Relaxed structures from a DFT study of the 180° domain wall on (11-20) in wurtzite Al0.750Y0.250N

They can include metastable forms and reference structures, such as a clean host or a free molecule. Learned potentials proposed many of the starting structures, and made any amorphous part.

The alloy with the wall at one place (90 Al, 120 N and 30 Y atoms), relaxed in r2SCAN+rVV10:
240
Lattice="10.2757 0 0 0 11.3677 0 -0.13 2.7931 24.6348" pbc="T T T"
N 0.395 10.475 0.68
N 2.845 3.185 0.785
N 0.277 4.947 0.773
Al 10.192 8.653 0.792
N 2.916 8.848 0.83
Al 2.315 10.621 0.801
N 7.885 3.097 0.883
Al 9.949 3.162 0.942
Y 5.158 3.253 0.869
Al 2.207 4.986 0.917
Al 7.573 4.994 0.861
N 5.683 5.411 0.909
Al 4.803 8.796 0.937
Y 7.775 10.767 0.867
N 8.318 8.7 1.082
N 5.475 10.516 1.133
N 0.529 7.617 2.229
N 2.738 0.382 2.357
Al 2.341 2.344 2.418
Al 4.766 5.941 2.4
Al 10.123 5.852 2.432
Al 2.406 7.766 2.362
Y 0.112 0.422 2.532
N 8.275 5.654 2.473
N 2.87 5.841 2.531
N 5.056 7.809 2.496
Al 4.716 11.601 2.459
N 8.208 0.516 2.64
N 5.557 1.913 2.641
Al 7.484 2.188 2.599
N 0.458 2.592 2.55
Y 7.317 7.647 2.644
N 5.634 4.754 3.651
Al 4.901 3.021 4.013
Al 7.546 4.854 3.992
N 2.709 8.833 3.991
Al 4.623 8.826 4.014
N 2.964 3.113 4.067
Al 2.271 4.906 4.137
Y -0.019 8.795 4.116
N 4.885 10.704 4.091
N 8.134 3.11 4.163
Al 10.051 3.231 4.19
N 0.35 5.084 4.191
Al 2.555 10.817 4.151
N 8.093 8.8 4.335
Y 7.21 10.787 4.264
N 0.641 10.877 4.464
N 5.568 7.914 5.394
Y 5.116 5.768 5.529
N 5.511 2.28 5.631
Al 4.805 11.849 5.648
Al 2.317 2.259 5.719
N 7.909 5.897 5.689
N 2.968 11.874 5.715
N 0.402 2.279 5.78
Al 7.476 2.291 5.766
N 2.878 5.568 5.817
Al 9.88 5.887 5.812
Al 7.537 7.824 5.777
Al 10.03 11.809 5.811
N 8.195 11.93 5.849
Y 2.294 7.662 5.899
N 0.079 7.7 6.089
N 5.781 10.949 6.932
Al 4.859 3.134 7.237
N 8.113 3.192 7.307
Y 5.202 8.9 7.298
Al 7.673 10.893 7.302
N 2.893 3.094 7.419
Al 9.988 3.115 7.383
Al 2.093 4.844 7.384
N 5.654 4.826 7.399
N 0.217 4.935 7.357
Al 7.517 4.981 7.432
Y 2.141 10.705 7.443
N 7.836 8.807 7.486
Al 9.759 8.777 7.539
N 10.182 10.703 7.465
N 2.97 8.659 7.721
N 5.544 2.266 8.655
Al 7.412 2.346 8.822
Y 4.538 6.088 8.816
N 8.168 5.966 8.944
Y 5.1 11.622 8.932
N 7.924 11.886 8.888
N 0.32 2.173 8.977
Al 2.275 2.151 9.012
N 2.232 5.937 9.036
Al 10.209 5.97 8.996
Al 9.875 11.767 9.028
Al 7.452 7.691 9.118
N 0.134 7.931 9.11
Al 2.042 7.855 9.134
N 5.583 7.905 9.184
N 2.85 11.75 9.236
N 7.496 3.337 10.416
Y 5.165 3.174 10.57
Al 8.262 5.007 10.606
N 10.101 10.739 10.638
Al 0.496 3.136 10.675
N 2.405 3.144 10.669
N 10.192 4.952 10.706
N 4.497 5.198 10.734
Y 7.839 10.567 10.663
Al 2.631 5.07 10.769
N 7.462 8.42 10.848
Al 5.499 8.713 10.838
N 2.227 8.824 10.768
Al 0.307 8.873 10.778
Al 2.985 10.602 10.77
N 4.956 10.484 10.872
Y 8.171 2.281 12.22
Al 0.478 11.55 12.226
N 4.615 1.871 12.257
N 0.153 2.135 12.311
Al 2.741 2.066 12.294
N 7.844 5.768 12.326
Al 0.292 5.949 12.349
Al 8.187 7.647 12.336
N 10.078 7.823 12.347
Al 2.796 7.884 12.336
N 4.634 8.059 12.332
N 2.366 11.516 12.312
N 7.152 11.765 12.304
N 2.206 6.013 12.384
Y 5.561 6.094 12.373
Al 5.308 11.546 12.368
N 7.192 8.454 13.74
N 10.022 10.525 13.661
N 2.396 3.142 13.904
Al 2.833 5.039 13.947
Al 5.31 8.74 13.91
Al 0.425 8.764 13.911
Y 7.78 10.582 13.948
Al 2.953 10.693 13.936
Y 5.317 3.004 14.002
Al 0.464 3.193 13.97
Al 8.17 4.916 14.025
N 10.101 5.016 13.983
N 2.332 8.827 13.996
N 7.534 3.169 14.114
N 4.684 5.064 14.084
N 4.966 10.665 14.081
N 2.344 11.789 15.342
N 4.8 7.675 15.385
Al 2.87 2.22 15.545
Al 2.851 7.719 15.512
Y 0.154 11.69 15.502
N 9.933 2.458 15.55
N 7.325 5.676 15.598
Al 0.403 5.94 15.575
N 2.282 5.92 15.554
Al 5.392 5.855 15.586
Y 8.015 7.737 15.64
N -0.057 7.831 15.554
Al 8.042 2.297 15.69
Al 5.469 11.67 15.73
N 7.539 11.768 15.835
N 4.783 2.065 15.907
N 2.144 3.297 16.912
Al 0.279 3.267 17.115
Al 2.879 5.029 17.136
N 4.821 5.001 17.199
Al 8.01 4.976 17.231
N 9.947 5.097 17.171
N 2.305 8.406 17.211
Y 2.679 10.602 17.212
N 4.862 10.734 17.18
Al 5.509 3.207 17.255
N 7.465 3.173 17.281
Al 0.381 8.611 17.287
Y 5.364 8.649 17.266
N -0.092 10.521 17.445
Al 8.161 10.725 17.373
N 7.609 8.911 17.542
N 10.128 2.186 18.794
Al 8.127 2.262 18.82
Al 0.312 5.832 18.823
N 7.37 5.93 18.812
N 7.665 11.829 18.768
Y 2.719 2.396 18.851
N 4.922 2.574 18.861
N 2.239 5.731 18.902
Al 5.406 5.786 18.862
N 4.619 7.45 18.916
Al 2.775 7.604 18.862
N 10.081 7.708 18.908
Al 8.158 7.731 18.951
Al 0.383 11.631 18.971
Y 5.411 11.824 18.977
N 2.286 11.642 19.101
N 9.839 4.843 20.243
N 2.278 8.787 20.316
N 7.439 3.135 20.427
Al 7.972 4.96 20.396
Al 0.229 3.089 20.486
Al 5.491 3.182 20.488
Al 0.379 8.78 20.473
Y 8.089 10.66 20.528
Al 2.905 4.949 20.605
N 4.903 5.005 20.576
Y 5.42 8.549 20.596
N 7.647 8.476 20.58
Al 2.794 10.642 20.589
N -0.005 10.688 20.575
N 4.698 10.597 20.712
N 2.078 3.24 20.768
N 4.63 13.389 21.756
Al 7.981 13.631 22.046
Al 5.295 11.649 22.107
N 7.161 11.938 22.068
Al 2.768 13.48 22.084
N 9.957 13.494 22.118
Y 0.122 5.75 22.194
N 2.307 5.711 22.205
Al 5.545 5.851 22.207
N 7.608 5.853 22.154
Al 8.152 7.726 22.196
N 10.136 7.982 22.183
Al 0.399 11.616 22.198
N 2.295 11.602 22.244
Y 2.757 7.824 22.299
N 4.968 7.627 22.512
N 7.376 3.191 23.531
N 4.78 4.967 23.634
Y 5.151 2.882 23.722
N 7.494 8.519 23.747
N 10.069 10.668 23.702
Al 0.335 2.97 23.766
N 2.382 3.027 23.791
Al 2.883 4.92 23.785
Al 7.984 4.893 23.814
Al 5.54 8.795 23.827
Al 0.306 8.876 23.836
Al 2.877 10.699 23.836
N 4.938 10.702 23.802
Y 7.81 10.682 23.777
N 9.889 4.701 24.134
N 2.218 8.974 24.093

The alloy with the wall at one place (90 Al, 120 N and 30 Y atoms), relaxed in r2SCAN+rVV10:
240
Lattice="10.2757 0 0 0 11.3677 0 -0.13 2.7931 24.6348" pbc="T T T"
N 0.406 10.478 0.685
N 2.853 3.192 0.795
N 0.288 4.951 0.776
Al 10.206 8.653 0.796
N 2.929 8.855 0.833
Al 2.326 10.626 0.805
N 7.892 3.104 0.885
Al 9.96 3.167 0.945
Y 5.163 3.259 0.887
Al 2.218 4.992 0.92
Al 7.578 4.998 0.864
N 5.686 5.413 0.91
Al 4.816 8.799 0.942
Y 7.798 10.768 0.858
N 8.333 8.7 1.087
N 5.497 10.515 1.145
N 0.547 7.617 2.23
N 2.756 0.387 2.36
Al 2.355 2.352 2.427
Al 4.776 5.942 2.402
Al 10.131 5.855 2.433
Al 2.424 7.77 2.366
Y 0.131 0.428 2.534
N 0.473 2.595 2.549
N 8.283 5.657 2.471
N 2.881 5.845 2.536
N 5.065 7.81 2.504
Al 4.735 11.603 2.465
N 8.229 0.523 2.625
Al 7.497 2.192 2.593
Y 7.328 7.647 2.644
N 5.572 1.914 2.657
N 5.646 4.757 3.657
Al 4.915 3.024 4.03
Al 7.557 4.859 3.994
N 2.728 8.845 3.992
Al 4.643 8.833 4.023
N 2.98 3.122 4.075
N 8.143 3.111 4.149
Al 2.267 4.908 4.138
Y 0.001 8.802 4.107
N 4.915 10.705 4.095
Al 2.572 10.83 4.145
Al 10.059 3.231 4.183
N 0.354 5.076 4.19
Y 7.236 10.782 4.235
N 8.113 8.798 4.328
N 0.662 10.888 4.472
N 5.589 7.926 5.407
Y 5.065 5.792 5.511
Al 4.832 11.844 5.644
Al 2.341 2.28 5.735
N 5.522 2.276 5.654
Al 7.484 2.287 5.742
N 7.951 5.904 5.674
N 2.998 11.896 5.7
N 0.42 2.289 5.774
N 2.846 5.572 5.812
Al 9.93 5.888 5.818
Al 7.554 7.823 5.768
Al 10.03 11.814 5.809
N 8.194 11.923 5.833
Y 2.323 7.676 5.904
N 0.113 7.7 6.061
N 5.769 10.956 6.974
Al 4.91 3.139 7.274
N 8.116 3.202 7.252
N 5.647 4.855 7.34
Al 7.51 4.975 7.349
Y 5.232 8.895 7.333
Al 7.671 10.897 7.296
Al 9.988 3.137 7.352
N 0.259 4.966 7.427
Y 2.131 10.708 7.376
N 10.2 10.676 7.438
N 2.918 3.086 7.466
Al 2.184 4.881 7.454
N 7.878 8.802 7.47
Al 9.816 8.762 7.513
N 3.004 8.697 7.71
N 5.651 2.337 8.751
Al 7.524 2.323 8.823
N 0.238 2.163 8.927
N 8.042 5.976 8.91
Y 4.904 11.713 8.882
N 7.997 11.844 8.874
Al 2.106 2.194 9.031
Y 4.863 6.021 9.011
Al 9.987 5.975 9.009
Al 9.893 11.694 9.037
N 2.584 5.898 9.085
Al 2.164 7.804 9.143
Al 7.52 7.767 9.115
N 0.258 7.851 9.065
N 2.685 11.795 9.219
N 5.682 8.046 9.316
N 8.204 3.315 10.271
Al 10.081 3.19 10.522
Al 7.553 5.041 10.542
Y 7.369 10.458 10.496
Y 4.677 3.075 10.555
N 0.259 10.627 10.59
N 2.381 3.151 10.686
N 5.697 4.947 10.68
Al 2.032 5.046 10.731
N 0.145 5.093 10.688
N 8.215 8.422 10.72
Al 10.044 8.699 10.727
N 2.755 8.754 10.724
Al 4.692 8.844 10.714
Al 2.21 10.687 10.703
N 5.158 10.618 10.775
N 5.457 1.863 12.142
Y 7.72 2.294 12.145
N 8.154 11.603 12.051
Al 7.366 7.753 12.23
N 5.429 8.088 12.202
Al 9.985 11.527 12.181
N 0.088 2.148 12.284
Al 2.033 2.103 12.269
N 2.681 5.922 12.301
N 7.892 5.89 12.333
Al 9.873 5.999 12.3
N 0.304 7.767 12.316
Al 2.211 7.776 12.292
N 2.731 11.646 12.299
Al 4.697 11.578 12.256
Y 4.987 5.998 12.432
N 10.038 10.489 13.751
N 2.258 3.098 13.907
N 7.311 8.606 13.882
Al 0.422 8.775 13.941
Al 5.387 8.781 13.91
Y 7.692 10.702 13.907
Al 0.273 3.219 13.983
Al 2.766 4.95 13.992
N 9.989 5.046 13.98
N 2.372 8.82 13.957
Al 2.885 10.686 13.955
N 4.96 10.709 14.032
Y 5.25 2.901 14.062
Al 8.036 4.938 14.078
N 7.459 3.179 14.177
N 4.613 4.905 14.254
N 4.777 7.633 15.288
N 2.302 11.764 15.363
N 2.234 5.907 15.541
Al 2.839 7.703 15.47
Y 0.108 11.693 15.527
Al 2.787 2.201 15.57
N 9.873 2.474 15.582
N 7.282 5.714 15.646
Al 5.376 5.823 15.625
Al 0.364 5.941 15.57
N -0.022 7.83 15.567
Al 7.995 2.313 15.733
Y 8.066 7.765 15.682
Al 5.43 11.649 15.752
N 7.494 11.795 15.867
N 4.701 2.018 15.992
N 2.101 3.309 16.921
Al 0.24 3.279 17.136
Al 2.849 5.036 17.144
N 4.788 5.01 17.248
N 9.915 5.111 17.181
N 2.32 8.387 17.196
Y 5.348 8.585 17.221
Y 2.662 10.587 17.226
N 4.847 10.661 17.167
Al 5.468 3.21 17.291
N 7.424 3.191 17.319
Al 7.978 4.991 17.262
Al 0.395 8.607 17.299
Al 8.128 10.726 17.389
N 10.171 10.513 17.465
N 7.579 8.918 17.575
N 10.107 2.19 18.808
Al 8.101 2.27 18.844
Al 0.297 5.84 18.833
N 7.356 5.943 18.842
N 7.639 11.837 18.782
Y 2.705 2.407 18.855
N 4.905 2.568 18.899
N 2.223 5.738 18.911
Al 5.393 5.791 18.896
N 4.614 7.459 18.924
Al 2.772 7.607 18.865
N 10.075 7.714 18.915
Y 5.385 11.812 18.946
Al 8.149 7.744 18.97
Al 0.374 11.636 18.98
N 2.282 11.653 19.104
N 9.832 4.847 20.253
N 2.273 8.803 20.308
N 7.431 3.145 20.449
Al 7.966 4.968 20.415
Al 0.221 3.093 20.498
Al 5.483 3.182 20.515
Al 0.373 8.792 20.479
Y 8.082 10.677 20.541
Al 2.899 4.952 20.616
N 4.894 5.008 20.598
N 7.652 8.493 20.598
Y 5.426 8.573 20.586
N -0.01 10.7 20.585
Al 2.793 10.658 20.595
N 4.7 10.622 20.713
N 2.073 3.244 20.778
N 4.631 13.402 21.79
Al 5.301 11.664 22.116
N 7.166 11.95 22.09
Al 2.771 13.489 22.097
N 9.957 13.5 22.131
Al 7.98 13.641 22.062
N 2.309 5.721 22.214
Y 0.124 5.758 22.201
Al 5.545 5.867 22.216
N 7.609 5.865 22.164
Al 8.155 7.735 22.206
N 10.142 7.989 22.188
Al 0.401 11.624 22.206
Y 2.76 7.836 22.292
N 2.297 11.61 22.251
N 4.971 7.647 22.5
N 7.375 3.207 23.54
N 4.784 4.987 23.647
Y 5.154 2.899 23.744
N 10.078 10.671 23.708
Al 0.344 2.979 23.773
N 2.387 3.039 23.8
Al 2.888 4.934 23.795
Al 7.986 4.905 23.822
N 7.498 8.523 23.755
Al 5.544 8.801 23.827
Al 0.316 8.88 23.84
Al 2.887 10.704 23.84
N 4.944 10.705 23.807
Y 7.82 10.682 23.784
N 9.893 4.706 24.139
N 2.229 8.977 24.094

The alloy with the wall at one place (90 Al, 120 N and 30 Y atoms), relaxed in r2SCAN+rVV10:
240
Lattice="10.2757 0 0 0 11.3677 0 -0.13 2.7931 24.6348" pbc="T T T"
N 0.408 10.467 0.683
N 2.851 3.181 0.795
N 0.287 4.942 0.777
Al 10.204 8.645 0.789
N 2.926 8.844 0.831
Al 2.326 10.616 0.805
N 7.887 3.092 0.889
Y 5.16 3.249 0.887
Al 9.955 3.159 0.948
Al 2.217 4.983 0.922
Al 7.574 4.987 0.872
N 5.682 5.407 0.919
Al 4.811 8.791 0.946
Y 7.786 10.758 0.859
N 8.329 8.691 1.064
N 5.487 10.511 1.147
N 0.537 7.609 2.229
N 2.749 0.378 2.363
Al 2.349 2.345 2.43
Al 10.125 5.846 2.435
Al 4.768 5.936 2.409
Al 2.416 7.765 2.368
Y 0.122 0.423 2.525
N 8.278 5.646 2.477
N 2.873 5.84 2.538
N 5.06 7.806 2.514
Al 4.729 11.597 2.474
N 8.222 0.516 2.627
Al 7.488 2.185 2.599
N 0.465 2.589 2.553
Y 7.325 7.638 2.623
N 5.563 1.911 2.664
N 5.635 4.752 3.666
Al 4.903 3.019 4.038
Al 7.544 4.854 4.001
N 2.718 8.845 3.993
Al 4.637 8.831 4.035
N 2.967 3.119 4.078
Al 2.255 4.904 4.139
Y -0.016 8.795 4.103
N 4.921 10.702 4.106
Al 2.549 10.826 4.144
N 8.129 3.104 4.158
Al 10.047 3.224 4.187
N 0.342 5.07 4.192
Y 7.233 10.777 4.236
N 8.09 8.782 4.321
N 0.637 10.884 4.468
N 5.559 7.928 5.439
Y 5.049 5.789 5.517
Al 2.323 2.274 5.735
N 5.503 2.273 5.669
N 7.934 5.899 5.681
Al 4.817 11.837 5.66
N 2.981 11.891 5.689
N 0.4 2.281 5.778
Al 7.463 2.284 5.752
N 2.831 5.574 5.81
Al 9.916 5.886 5.816
Al 7.525 7.818 5.767
Al 10.006 11.808 5.81
Y 2.317 7.68 5.909
N 8.165 11.919 5.853
N 0.102 7.699 6.054
N 5.734 10.961 7.016
Al 4.881 3.14 7.287
N 8.096 3.197 7.265
Al 7.642 10.898 7.319
Al 9.971 3.133 7.356
Al 2.172 4.881 7.449
N 5.627 4.855 7.351
N 0.242 4.963 7.423
Al 7.489 4.971 7.355
Y 5.226 8.897 7.375
Y 2.12 10.708 7.37
N 10.176 10.675 7.433
N 2.892 3.084 7.462
N 7.857 8.792 7.473
Al 9.802 8.759 7.504
N 3.001 8.702 7.716
Al 7.492 2.332 8.835
N 5.616 2.365 8.783
N 0.209 2.159 8.937
N 8.01 5.964 8.923
Y 4.906 11.724 8.944
N 7.96 11.841 8.916
Al 2.084 2.197 9.038
Y 4.867 6.043 9.02
Al 9.96 5.968 9.002
N 0.271 7.839 9.042
Al 9.87 11.691 9.026
N 2.593 5.897 9.075
Al 2.181 7.802 9.15
Al 7.511 7.762 9.125
N 2.684 11.798 9.199
N 5.678 8.075 9.396
N 8.145 3.298 10.309
Al 10.03 3.183 10.536
Y 7.372 10.436 10.548
N 0.244 10.625 10.545
Y 4.655 3.124 10.588
Al 7.522 5.044 10.587
N 2.361 3.157 10.679
Al 2.005 5.043 10.692
N 5.65 5.029 10.747
N 0.122 5.074 10.654
N 8.229 8.414 10.69
N 2.79 8.741 10.749
Al 10.046 8.691 10.678
Al 2.199 10.701 10.673
Al 4.747 8.886 10.815
N 5.15 10.663 10.862
Y 7.618 2.179 12.122
N 5.414 1.854 12.163
N 8.202 11.493 12.193
Al 10.027 11.516 12.171
N 0.044 2.169 12.313
Al 1.998 2.171 12.314
N 2.608 5.928 12.287
N 7.954 5.876 12.336
Al 9.893 5.947 12.296
N 0.299 7.743 12.263
Al 2.149 7.808 12.313
Al 7.497 7.754 12.281
N 2.644 11.677 12.264
Y 4.854 6.174 12.426
N 5.621 8.28 12.407
Al 4.58 11.591 12.352
N 0.271 10.466 13.63
N 2.666 3.12 13.82
Al 2.104 4.924 13.845
N 8.192 8.564 13.777
Al 10.059 8.676 13.808
Al 2.157 10.676 13.807
N 0.16 5.019 13.894
N 2.752 8.797 13.871
Al 4.668 8.922 13.919
Y 7.317 10.547 13.856
Y 4.985 3.013 13.96
Al 9.808 3.242 13.955
Al 7.384 5.022 14.002
N 7.824 3.214 14.084
N 5.505 5.054 14.077
N 5.061 10.787 14.064
N 4.809 7.667 15.341
N 2.173 11.812 15.325
Al 2.74 2.206 15.512
N 2.299 5.884 15.508
Al 2.82 7.682 15.49
Y -0.059 11.661 15.48
N 9.865 2.443 15.637
Al 0.385 5.942 15.6
N 0.023 7.818 15.59
Al 7.984 2.296 15.743
N 7.396 5.786 15.742
Al 5.477 5.917 15.669
Al 5.37 11.71 15.716
Y 8.091 7.803 15.775
N 7.573 11.74 15.781
N 4.742 2.085 15.928
N 2.121 3.304 16.898
Al 0.269 3.261 17.135
Al 2.875 5.026 17.113
Y 2.623 10.638 17.144
N 4.811 10.744 17.15
N 4.807 5.024 17.202
N 9.962 5.088 17.197
N 2.346 8.411 17.198
Al 5.472 3.226 17.26
N 7.42 3.198 17.297
Al 8.036 4.989 17.285
Al 0.426 8.61 17.305
Y 5.306 8.664 17.251
Al 8.112 10.735 17.387
N 10.16 10.509 17.452
N 7.532 8.962 17.66
N 7.613 11.868 18.744
N 10.115 2.187 18.812
Al 8.104 2.28 18.832
Y 2.696 2.404 18.841
Al 0.321 5.832 18.841
N 4.894 2.595 18.872
N 2.245 5.734 18.899
Al 5.408 5.791 18.882
N 7.373 5.935 18.859
N 4.627 7.457 18.925
Al 2.786 7.607 18.867
N 10.078 7.709 18.909
Al 8.147 7.739 18.998
Al 0.38 11.63 18.968
Y 5.362 11.832 18.951
N 2.286 11.639 19.082
N 9.843 4.845 20.26
N 2.268 8.788 20.311
N 7.434 3.143 20.44
Al 7.975 4.965 20.427
Al 0.227 3.087 20.499
Al 5.484 3.185 20.498
Al 0.369 8.783 20.483
Y 8.07 10.667 20.485
Al 2.91 4.947 20.609
N 4.902 5.01 20.591
N 7.667 8.482 20.629
Y 5.442 8.554 20.599
Al 2.795 10.64 20.574
N -0.02 10.692 20.573
N 4.703 10.599 20.703
N 2.08 3.238 20.771
N 4.637 13.388 21.767
Al 7.98 13.626 22.049
Al 5.304 11.647 22.103
N 7.172 11.929 22.054
Al 2.774 13.476 22.084
N 9.959 13.492 22.127
Y 0.132 5.746 22.212
N 2.317 5.71 22.212
Al 5.548 5.856 22.221
N 7.613 5.852 22.177
Al 8.165 7.722 22.228
N 10.151 7.976 22.196
Al 0.4 11.613 22.194
N 2.299 11.597 22.237
Y 2.764 7.826 22.294
N 4.974 7.634 22.514
N 7.374 3.184 23.534
N 4.788 4.969 23.648
Y 5.148 2.879 23.735
N 10.091 10.662 23.703
Al 0.343 2.964 23.771
N 2.391 3.024 23.795
Al 2.892 4.92 23.793
Al 7.985 4.885 23.826
N 7.5 8.515 23.769
Al 5.546 8.796 23.836
Al 0.323 8.871 23.843
Al 2.885 10.697 23.834
N 4.947 10.702 23.804
Y 7.835 10.671 23.756
N 9.891 4.69 24.148
N 2.233 8.968 24.097
